Relaxed surfaces of NiRh2 (Immm)

Miller indices refer to the conventional cell with roughly a = 2.7 Å, b = 3.7 Å, c = 7.9 Å. A slab's termination, or an adsorbate's site, needn't be the most stable one. Unless it was free, the lattice is the bulk crystal's, which may come from another functional.

A (110) slab (4 Ni and 8 Rh atoms), relaxed in RPBE:
12
Lattice="4.5986 0 0 -2.2993 3.9775 0 0 0 20.9078" pbc="T T F"
Ni 4.574 0 7.236
Rh 2.283 1.309 7.212
Rh -0.016 2.668 7.212
Ni 2.995 0 9.391
Rh 0.695 1.306 9.372
Rh 2.995 2.671 9.372
Ni 1.412 0 11.517
Rh 3.712 1.306 11.536
Rh 1.413 2.671 11.536
Ni 4.432 0 13.672
Rh 2.124 1.309 13.696
Rh -0.175 2.668 13.696

A (110) slab with C added as an adsorbate (1 C, 12 Ni and 24 Rh atoms), relaxed in RPBE with the first 18 atoms held:
37
Lattice="0 7.955 0 -6.8979 3.9775 0 0 0 20.9078" pbc="T T F"
Rh -4.615 2.668 5.962
Rh -0.016 2.668 5.962
Ni -2.324 3.978 5.986
Rh -4.615 5.287 5.962
Rh -0.016 5.287 5.962
Rh -2.315 6.646 5.962
Ni -4.623 7.955 5.986
Ni -0.025 7.955 5.986
Rh -2.315 9.264 5.962
Rh -1.604 2.671 8.122
Ni -3.903 3.978 8.141
Rh -6.203 5.284 8.122
Rh -1.604 5.284 8.122
Rh -3.903 6.649 8.122
Ni -6.202 7.955 8.141
Ni -1.603 7.955 8.141
Rh -3.903 9.261 8.122
Rh -6.203 10.626 8.122
Rh -0.888 1.304 10.293
Rh -3.192 2.664 10.29
Ni -5.482 3.978 10.255
Ni -0.893 3.978 10.28
Rh -3.192 5.292 10.29
Rh -5.483 6.656 10.296
Rh -0.888 6.651 10.293
Ni -3.178 7.955 10.269
Rh -5.483 9.254 10.296
Ni -2.472 3.978 12.435
Rh -4.814 5.256 12.433
Ni -0.148 7.955 12.406
Rh -4.814 10.655 12.433
Rh -0.155 2.681 12.469
Rh -0.155 5.275 12.469
Rh -2.448 6.567 12.536
Ni -4.785 7.955 12.533
Rh -2.448 9.343 12.536
C -3.242 7.955 13.512

A (110) slab with C added as an adsorbate (1 C, 12 Ni and 24 Rh atoms), relaxed in RPBE with the first 18 atoms held:
37
Lattice="0 7.955 0 -6.8979 3.9775 0 0 0 20.9078" pbc="T T F"
Rh -4.615 2.668 5.962
Rh -0.016 2.668 5.962
Ni -2.324 3.978 5.986
Rh -4.615 5.287 5.962
Rh -0.016 5.287 5.962
Rh -2.315 6.646 5.962
Ni -4.623 7.955 5.986
Ni -0.025 7.955 5.986
Rh -2.315 9.264 5.962
Rh -1.604 2.671 8.122
Ni -3.903 3.978 8.141
Rh -6.203 5.284 8.122
Rh -1.604 5.284 8.122
Rh -3.903 6.649 8.122
Ni -6.202 7.955 8.141
Ni -1.603 7.955 8.141
Rh -3.903 9.261 8.122
Rh -6.203 10.626 8.122
Rh -0.878 1.304 10.298
Rh -3.18 2.682 10.292
Ni -5.474 3.98 10.281
Ni -0.894 3.974 10.281
Rh -3.186 5.29 10.267
Rh -5.474 6.644 10.286
Rh -0.886 6.642 10.291
Ni -3.171 7.947 10.283
Rh -5.48 9.261 10.274
Rh -0.112 5.267 12.441
Ni -0.159 7.941 12.438
Ni -4.762 7.977 12.4
Rh -4.786 10.571 12.442
Rh -0.195 2.681 12.472
Ni -2.442 3.964 12.512
Rh -4.846 5.275 12.511
Rh -2.424 6.701 12.519
Rh -2.469 9.298 12.472
C -3.237 5.302 13.471

A (110) slab with C added as an adsorbate (1 C, 12 Ni and 24 Rh atoms), relaxed in RPBE with the first 18 atoms held:
37
Lattice="0 7.955 0 -6.8979 3.9775 0 0 0 20.9078" pbc="T T F"
Rh -4.615 2.668 5.962
Rh -0.016 2.668 5.962
Ni -2.324 3.978 5.986
Rh -4.615 5.287 5.962
Rh -0.016 5.287 5.962
Rh -2.315 6.646 5.962
Ni -4.623 7.955 5.986
Ni -0.025 7.955 5.986
Rh -2.315 9.264 5.962
Rh -1.604 2.671 8.122
Ni -3.903 3.978 8.141
Rh -6.203 5.284 8.122
Rh -1.604 5.284 8.122
Rh -3.903 6.649 8.122
Ni -6.202 7.955 8.141
Ni -1.603 7.955 8.141
Rh -3.903 9.261 8.122
Rh -6.203 10.626 8.122
Rh -0.874 1.311 10.282
Rh -3.183 2.673 10.291
Ni -5.464 3.978 10.293
Ni -0.891 3.978 10.288
Rh -3.183 5.282 10.291
Rh -5.477 6.648 10.283
Rh -0.874 6.644 10.282
Ni -3.182 7.955 10.263
Rh -5.477 9.262 10.283
Rh -2.414 6.681 12.439
Ni -4.738 7.955 12.418
Ni -0.157 7.955 12.417
Rh -2.414 9.229 12.439
Rh -0.169 2.67 12.452
Ni -2.427 3.978 12.537
Rh -0.169 5.285 12.452
Rh -4.763 5.38 12.578
Rh -4.763 10.53 12.578
C -3.982 3.978 13.524

A (110) slab with O added as an adsorbate (12 Ni, 1 O and 24 Rh atoms), relaxed in RPBE with the first 18 atoms held:
37
Lattice="0 7.955 0 -6.8979 3.9775 0 0 0 20.9078" pbc="T T F"
Rh -4.615 2.668 5.962
Rh -0.016 2.668 5.962
Ni -2.324 3.978 5.986
Rh -4.615 5.287 5.962
Rh -0.016 5.287 5.962
Rh -2.315 6.646 5.962
Ni -4.623 7.955 5.986
Ni -0.025 7.955 5.986
Rh -2.315 9.264 5.962
Rh -1.604 2.671 8.122
Ni -3.903 3.978 8.141
Rh -6.203 5.284 8.122
Rh -1.604 5.284 8.122
Rh -3.903 6.649 8.122
Ni -6.202 7.955 8.141
Ni -1.603 7.955 8.141
Rh -3.903 9.261 8.122
Rh -6.203 10.626 8.122
Rh -0.873 1.312 10.281
Rh -3.182 2.672 10.283
Ni -5.467 3.978 10.281
Ni -0.892 3.977 10.301
Rh -3.182 5.283 10.283
Rh -5.466 6.644 10.294
Rh -0.873 6.643 10.281
Ni -3.174 7.955 10.263
Rh -5.466 9.266 10.294
Rh -2.415 6.677 12.437
Ni -4.732 7.955 12.409
Ni -0.165 7.955 12.405
Rh -2.415 9.233 12.437
Rh -0.135 2.665 12.451
Ni -2.42 3.978 12.525
Rh -4.759 5.325 12.527
Rh -0.136 5.29 12.451
Rh -4.759 10.585 12.527
O -3.863 3.977 13.701

A (110) slab with O added as an adsorbate (12 Ni, 1 O and 24 Rh atoms), relaxed in RPBE with the first 18 atoms held:
37
Lattice="0 7.955 0 -6.8979 3.9775 0 0 0 20.9078" pbc="T T F"
Rh -4.615 2.668 5.962
Rh -0.016 2.668 5.962
Ni -2.324 3.978 5.986
Rh -4.615 5.287 5.962
Rh -0.016 5.287 5.962
Rh -2.315 6.646 5.962
Ni -4.623 7.955 5.986
Ni -0.025 7.955 5.986
Rh -2.315 9.264 5.962
Rh -1.604 2.671 8.122
Ni -3.903 3.978 8.141
Rh -6.203 5.284 8.122
Rh -1.604 5.284 8.122
Rh -3.903 6.649 8.122
Ni -6.202 7.955 8.141
Ni -1.603 7.955 8.141
Rh -3.903 9.261 8.122
Rh -6.203 10.626 8.122
Ni -0.882 3.978 10.245
Rh -0.889 1.297 10.299
Rh -3.187 2.677 10.287
Ni -5.478 3.978 10.265
Rh -3.187 5.278 10.287
Rh -5.483 6.637 10.298
Rh -0.889 6.658 10.299
Ni -3.194 7.955 10.261
Rh -5.483 9.273 10.298
Rh -0.214 2.696 12.427
Ni -2.448 3.978 12.394
Rh -0.214 5.259 12.427
Rh -2.493 6.651 12.446
Ni -4.77 7.955 12.432
Rh -2.493 9.259 12.446
Rh -4.761 5.338 12.532
Ni -0.18 7.955 12.542
Rh -4.761 10.572 12.532
O -5.619 3.978 13.693

A (110) slab with O added as an adsorbate (12 Ni, 1 O and 24 Rh atoms), relaxed in RPBE with the first 18 atoms held:
37
Lattice="0 7.955 0 -6.8979 3.9775 0 0 0 20.9078" pbc="T T F"
Rh -4.615 2.668 5.962
Rh -0.016 2.668 5.962
Ni -2.324 3.978 5.986
Rh -4.615 5.287 5.962
Rh -0.016 5.287 5.962
Rh -2.315 6.646 5.962
Ni -4.623 7.955 5.986
Ni -0.025 7.955 5.986
Rh -2.315 9.264 5.962
Rh -1.604 2.671 8.122
Ni -3.903 3.978 8.141
Rh -6.203 5.284 8.122
Rh -1.604 5.284 8.122
Rh -3.903 6.649 8.122
Ni -6.202 7.955 8.141
Ni -1.603 7.955 8.141
Rh -3.903 9.261 8.122
Rh -6.203 10.626 8.122
Rh -0.887 1.307 10.259
Rh -3.176 2.657 10.287
Ni -5.488 3.97 10.283
Ni -0.871 3.969 10.284
Rh -3.182 5.283 10.263
Rh -5.492 6.641 10.3
Rh -0.87 6.654 10.304
Ni -3.176 7.966 10.293
Rh -5.476 9.254 10.279
Ni -2.469 4.004 12.39
Rh -4.717 5.267 12.437
Rh -2.486 6.595 12.434
Ni -4.746 7.95 12.424
Rh -0.149 2.699 12.534
Rh -0.156 5.278 12.454
Ni -0.156 7.946 12.531
Rh -2.5 9.267 12.526
Rh -4.774 10.611 12.454
O -0.876 1.249 13.694

A (110) slab with H added as an adsorbate (1 H, 12 Ni and 24 Rh atoms), relaxed in RPBE with the first 18 atoms held:
37
Lattice="0 7.955 0 -6.8979 3.9775 0 0 0 20.9078" pbc="T T F"
Rh -4.615 2.668 5.962
Rh -0.016 2.668 5.962
Ni -2.324 3.978 5.986
Rh -4.615 5.287 5.962
Rh -0.016 5.287 5.962
Rh -2.315 6.646 5.962
Ni -4.623 7.955 5.986
Ni -0.025 7.955 5.986
Rh -2.315 9.264 5.962
Rh -1.604 2.671 8.122
Ni -3.903 3.978 8.141
Rh -6.203 5.284 8.122
Rh -1.604 5.284 8.122
Rh -3.903 6.649 8.122
Ni -6.202 7.955 8.141
Ni -1.603 7.955 8.141
Rh -3.903 9.261 8.122
Rh -6.203 10.626 8.122
Rh -0.889 1.307 10.289
Rh -3.187 2.673 10.284
Ni -5.487 3.976 10.272
Ni -0.889 3.977 10.269
Rh -3.186 5.281 10.28
Rh -5.488 6.645 10.297
Rh -0.886 6.655 10.291
Ni -3.191 7.953 10.267
Rh -5.488 9.256 10.285
Ni -2.472 3.976 12.418
Rh -0.181 5.29 12.447
Rh -2.477 6.644 12.443
Ni -4.773 7.956 12.431
Rh -2.507 9.257 12.443
Rh -4.775 10.599 12.447
Rh -0.204 2.681 12.474
Rh -4.748 5.275 12.472
Ni -0.178 7.948 12.461
H -6.37 5.266 13.388

A (110) slab with H added as an adsorbate (1 H, 12 Ni and 24 Rh atoms), relaxed in RPBE with the first 18 atoms held:
37
Lattice="0 7.955 0 -6.8979 3.9775 0 0 0 20.9078" pbc="T T F"
Rh -4.615 2.668 5.962
Rh -0.016 2.668 5.962
Ni -2.324 3.978 5.986
Rh -4.615 5.287 5.962
Rh -0.016 5.287 5.962
Rh -2.315 6.646 5.962
Ni -4.623 7.955 5.986
Ni -0.025 7.955 5.986
Rh -2.315 9.264 5.962
Rh -1.604 2.671 8.122
Ni -3.903 3.978 8.141
Rh -6.203 5.284 8.122
Rh -1.604 5.284 8.122
Rh -3.903 6.649 8.122
Ni -6.202 7.955 8.141
Ni -1.603 7.955 8.141
Rh -3.903 9.261 8.122
Rh -6.203 10.626 8.122
Rh -0.889 1.312 10.29
Rh -3.185 2.673 10.285
Ni -5.491 3.976 10.274
Ni -0.882 3.976 10.271
Rh -3.184 5.281 10.284
Rh -5.485 6.649 10.286
Rh -0.885 6.654 10.289
Ni -3.184 7.955 10.27
Rh -5.483 9.258 10.285
Ni -2.464 3.976 12.419
Rh -4.752 5.282 12.443
Rh -0.174 5.291 12.448
Rh -2.48 6.625 12.443
Ni -4.764 7.952 12.421
Rh -4.778 10.62 12.448
Rh -0.158 2.68 12.482
Ni -0.159 7.959 12.46
Rh -2.499 9.25 12.48
H -0.903 1.274 13.404

A (110) slab with H added as an adsorbate (1 H, 12 Ni and 24 Rh atoms), relaxed in RPBE with the first 18 atoms held:
37
Lattice="0 7.955 0 -6.8979 3.9775 0 0 0 20.9078" pbc="T T F"
Rh -4.615 2.668 5.962
Rh -0.016 2.668 5.962
Ni -2.324 3.978 5.986
Rh -4.615 5.287 5.962
Rh -0.016 5.287 5.962
Rh -2.315 6.646 5.962
Ni -4.623 7.955 5.986
Ni -0.025 7.955 5.986
Rh -2.315 9.264 5.962
Rh -1.604 2.671 8.122
Ni -3.903 3.978 8.141
Rh -6.203 5.284 8.122
Rh -1.604 5.284 8.122
Rh -3.903 6.649 8.122
Ni -6.202 7.955 8.141
Ni -1.603 7.955 8.141
Rh -3.903 9.261 8.122
Rh -6.203 10.626 8.122
Rh -0.886 1.301 10.289
Rh -3.187 2.674 10.284
Ni -5.482 3.978 10.282
Ni -0.89 3.978 10.268
Rh -3.187 5.281 10.284
Rh -5.486 6.649 10.284
Rh -0.886 6.654 10.289
Ni -3.187 7.955 10.268
Rh -5.486 9.261 10.284
Rh -0.192 2.679 12.441
Ni -2.473 3.978 12.42
Rh -0.192 5.276 12.441
Rh -2.479 6.646 12.447
Ni -4.772 7.955 12.422
Rh -2.479 9.264 12.447
Rh -4.771 5.322 12.484
Ni -0.184 7.955 12.469
Rh -4.771 10.588 12.484
H -5.61 3.978 13.404

A (110) slab with CH3 added as an adsorbate (1 C, 3 H, 12 Ni and 24 Rh atoms), relaxed in RPBE with the first 18 atoms held:
40
Lattice="0 7.955 0 -6.8979 3.9775 0 0 0 20.9078" pbc="T T F"
Rh -4.615 2.668 5.962
Rh -0.016 2.668 5.962
Ni -2.324 3.978 5.986
Rh -4.615 5.287 5.962
Rh -0.016 5.287 5.962
Rh -2.315 6.646 5.962
Ni -4.623 7.955 5.986
Ni -0.025 7.955 5.986
Rh -2.315 9.264 5.962
Rh -1.604 2.671 8.122
Ni -3.903 3.978 8.141
Rh -6.203 5.284 8.122
Rh -1.604 5.284 8.122
Rh -3.903 6.649 8.122
Ni -6.202 7.955 8.141
Ni -1.603 7.955 8.141
Rh -3.903 9.261 8.122
Rh -6.203 10.626 8.122
Rh -0.876 1.309 10.282
Rh -3.183 2.68 10.279
Ni -5.476 3.991 10.29
Ni -0.881 3.976 10.271
Rh -3.196 5.285 10.301
Rh -5.472 6.637 10.298
Rh -0.893 6.65 10.288
Ni -3.186 7.956 10.263
Rh -5.485 9.264 10.286
Rh -0.182 2.676 12.444
Ni -2.456 3.98 12.408
Rh -0.169 5.292 12.441
Rh -2.462 6.656 12.445
Ni -4.756 7.97 12.408
Ni -0.16 7.963 12.411
Rh -2.47 9.27 12.435
Rh -4.772 10.633 12.441
Rh -4.77 5.292 12.622
C -4.679 5.409 14.723
H -3.839 6.049 15.03
H -4.541 4.394 15.117
H -5.624 5.835 15.087

A (110) slab with CH3 added as an adsorbate (1 C, 3 H, 12 Ni and 24 Rh atoms), relaxed in RPBE with the first 18 atoms held:
40
Lattice="0 7.955 0 -6.8979 3.9775 0 0 0 20.9078" pbc="T T F"
Rh -4.615 2.668 5.962
Rh -0.016 2.668 5.962
Ni -2.324 3.978 5.986
Rh -4.615 5.287 5.962
Rh -0.016 5.287 5.962
Rh -2.315 6.646 5.962
Ni -4.623 7.955 5.986
Ni -0.025 7.955 5.986
Rh -2.315 9.264 5.962
Rh -1.604 2.671 8.122
Ni -3.903 3.978 8.141
Rh -6.203 5.284 8.122
Rh -1.604 5.284 8.122
Rh -3.903 6.649 8.122
Ni -6.202 7.955 8.141
Ni -1.603 7.955 8.141
Rh -3.903 9.261 8.122
Rh -6.203 10.626 8.122
Rh -0.882 1.305 10.279
Rh -3.185 2.671 10.286
Ni -5.476 3.984 10.303
Ni -0.873 3.973 10.258
Rh -3.192 5.276 10.29
Rh -5.472 6.64 10.29
Rh -0.887 6.642 10.284
Ni -3.184 7.947 10.264
Rh -5.464 9.272 10.317
Rh -0.17 2.652 12.441
Ni -2.422 3.962 12.374
Rh -0.183 5.263 12.441
Rh -2.47 6.635 12.448
Ni -4.757 7.926 12.423
Ni -0.191 7.942 12.393
Rh -2.464 9.241 12.437
Rh -4.787 10.589 12.526
Rh -4.771 5.263 12.56
C -4.711 4.159 14.379
H -4.736 3.014 14.452
H -3.794 4.44 14.912
H -5.606 4.482 14.927

A (110) slab with CH3 added as an adsorbate (1 C, 3 H, 12 Ni and 24 Rh atoms), relaxed in RPBE with the first 18 atoms held:
40
Lattice="0 7.955 0 -6.8979 3.9775 0 0 0 20.9078" pbc="T T F"
Rh -4.615 2.668 5.962
Rh -0.016 2.668 5.962
Ni -2.324 3.978 5.986
Rh -4.615 5.287 5.962
Rh -0.016 5.287 5.962
Rh -2.315 6.646 5.962
Ni -4.623 7.955 5.986
Ni -0.025 7.955 5.986
Rh -2.315 9.264 5.962
Rh -1.604 2.671 8.122
Ni -3.903 3.978 8.141
Rh -6.203 5.284 8.122
Rh -1.604 5.284 8.122
Rh -3.903 6.649 8.122
Ni -6.202 7.955 8.141
Ni -1.603 7.955 8.141
Rh -3.903 9.261 8.122
Rh -6.203 10.626 8.122
Rh -0.878 1.306 10.28
Rh -3.181 2.676 10.29
Ni -5.472 3.978 10.282
Ni -0.898 3.978 10.29
Rh -3.181 5.279 10.29
Rh -5.473 6.641 10.294
Rh -0.878 6.649 10.28
Ni -3.182 7.955 10.259
Rh -5.473 9.269 10.294
Rh -0.173 2.674 12.447
Rh -0.173 5.281 12.447
Rh -2.435 6.671 12.433
Ni -4.754 7.955 12.411
Ni -0.156 7.955 12.407
Rh -2.435 9.239 12.433
Ni -2.485 3.978 12.5
Rh -4.765 5.33 12.49
Rh -4.765 10.58 12.49
C -3.889 3.978 14.127
H -4.422 3.083 14.543
H -4.422 4.872 14.543
H -2.877 3.978 14.582

A (110) slab with CO added as an adsorbate (1 C, 12 Ni, 1 O and 24 Rh atoms), relaxed in RPBE with the first 18 atoms held:
38
Lattice="0 7.955 0 -6.8979 3.9775 0 0 0 20.9078" pbc="T T F"
Rh -4.615 2.668 5.962
Rh -0.016 2.668 5.962
Ni -2.324 3.978 5.986
Rh -4.615 5.287 5.962
Rh -0.016 5.287 5.962
Rh -2.315 6.646 5.962
Ni -4.623 7.955 5.986
Ni -0.025 7.955 5.986
Rh -2.315 9.264 5.962
Rh -1.604 2.671 8.122
Ni -3.903 3.978 8.141
Rh -6.203 5.284 8.122
Rh -1.604 5.284 8.122
Rh -3.903 6.649 8.122
Ni -6.202 7.955 8.141
Ni -1.603 7.955 8.141
Rh -3.903 9.261 8.122
Rh -6.203 10.626 8.122
Rh -0.879 1.306 10.286
Rh -3.185 2.68 10.281
Ni -5.474 3.99 10.292
Ni -0.884 3.972 10.268
Rh -3.197 5.285 10.3
Rh -5.474 6.629 10.302
Rh -0.894 6.649 10.285
Ni -3.19 7.954 10.266
Rh -5.485 9.257 10.286
Rh -0.209 2.688 12.445
Ni -2.471 3.984 12.411
Rh -0.177 5.291 12.441
Rh -2.452 6.666 12.445
Ni -4.766 7.966 12.414
Ni -0.172 7.952 12.414
Rh -2.477 9.271 12.441
Rh -4.779 10.599 12.445
Rh -4.784 5.309 12.666
C -4.782 5.241 14.507
O -4.766 5.228 15.668

A (110) slab with CO added as an adsorbate (1 C, 12 Ni, 1 O and 24 Rh atoms), relaxed in RPBE with the first 18 atoms held:
38
Lattice="0 7.955 0 -6.8979 3.9775 0 0 0 20.9078" pbc="T T F"
Rh -4.615 2.668 5.962
Rh -0.016 2.668 5.962
Ni -2.324 3.978 5.986
Rh -4.615 5.287 5.962
Rh -0.016 5.287 5.962
Rh -2.315 6.646 5.962
Ni -4.623 7.955 5.986
Ni -0.025 7.955 5.986
Rh -2.315 9.264 5.962
Rh -1.604 2.671 8.122
Ni -3.903 3.978 8.141
Rh -6.203 5.284 8.122
Rh -1.604 5.284 8.122
Rh -3.903 6.649 8.122
Ni -6.202 7.955 8.141
Ni -1.603 7.955 8.141
Rh -3.903 9.261 8.122
Rh -6.203 10.626 8.122
Rh -0.89 1.316 10.294
Rh -3.178 2.672 10.281
Ni -5.493 3.975 10.278
Ni -0.876 3.975 10.272
Rh -3.18 5.283 10.28
Rh -5.482 6.646 10.284
Rh -0.883 6.658 10.289
Ni -3.177 7.956 10.273
Rh -5.478 9.259 10.286
Ni -2.461 3.986 12.409
Rh -4.728 5.271 12.438
Rh -2.479 6.61 12.439
Ni -4.759 7.947 12.415
Rh -0.16 2.678 12.524
Rh -0.165 5.292 12.452
Ni -0.153 7.984 12.496
Rh -2.493 9.243 12.526
Rh -4.78 10.616 12.453
C -0.919 1.303 13.874
O -0.87 1.212 15.063

A (110) slab with CO added as an adsorbate (1 C, 12 Ni, 1 O and 24 Rh atoms), relaxed in RPBE with the first 18 atoms held:
38
Lattice="0 7.955 0 -6.8979 3.9775 0 0 0 20.9078" pbc="T T F"
Rh -4.615 2.668 5.962
Rh -0.016 2.668 5.962
Ni -2.324 3.978 5.986
Rh -4.615 5.287 5.962
Rh -0.016 5.287 5.962
Rh -2.315 6.646 5.962
Ni -4.623 7.955 5.986
Ni -0.025 7.955 5.986
Rh -2.315 9.264 5.962
Rh -1.604 2.671 8.122
Ni -3.903 3.978 8.141
Rh -6.203 5.284 8.122
Rh -1.604 5.284 8.122
Rh -3.903 6.649 8.122
Ni -6.202 7.955 8.141
Ni -1.603 7.955 8.141
Rh -3.903 9.261 8.122
Rh -6.203 10.626 8.122
Rh -0.884 1.3 10.293
Rh -3.188 2.676 10.283
Ni -5.479 3.978 10.294
Ni -0.888 3.978 10.263
Rh -3.188 5.279 10.283
Rh -5.491 6.645 10.284
Rh -0.884 6.655 10.293
Ni -3.19 7.955 10.27
Rh -5.491 9.265 10.284
Rh -0.205 2.687 12.434
Ni -2.465 3.978 12.411
Rh -0.205 5.267 12.434
Ni -4.773 7.955 12.418
Rh -4.768 5.325 12.532
Rh -2.479 6.652 12.452
Ni -0.161 7.955 12.506
Rh -2.479 9.258 12.452
Rh -4.768 10.585 12.533
C -5.599 3.977 13.878
O -5.688 3.978 15.068
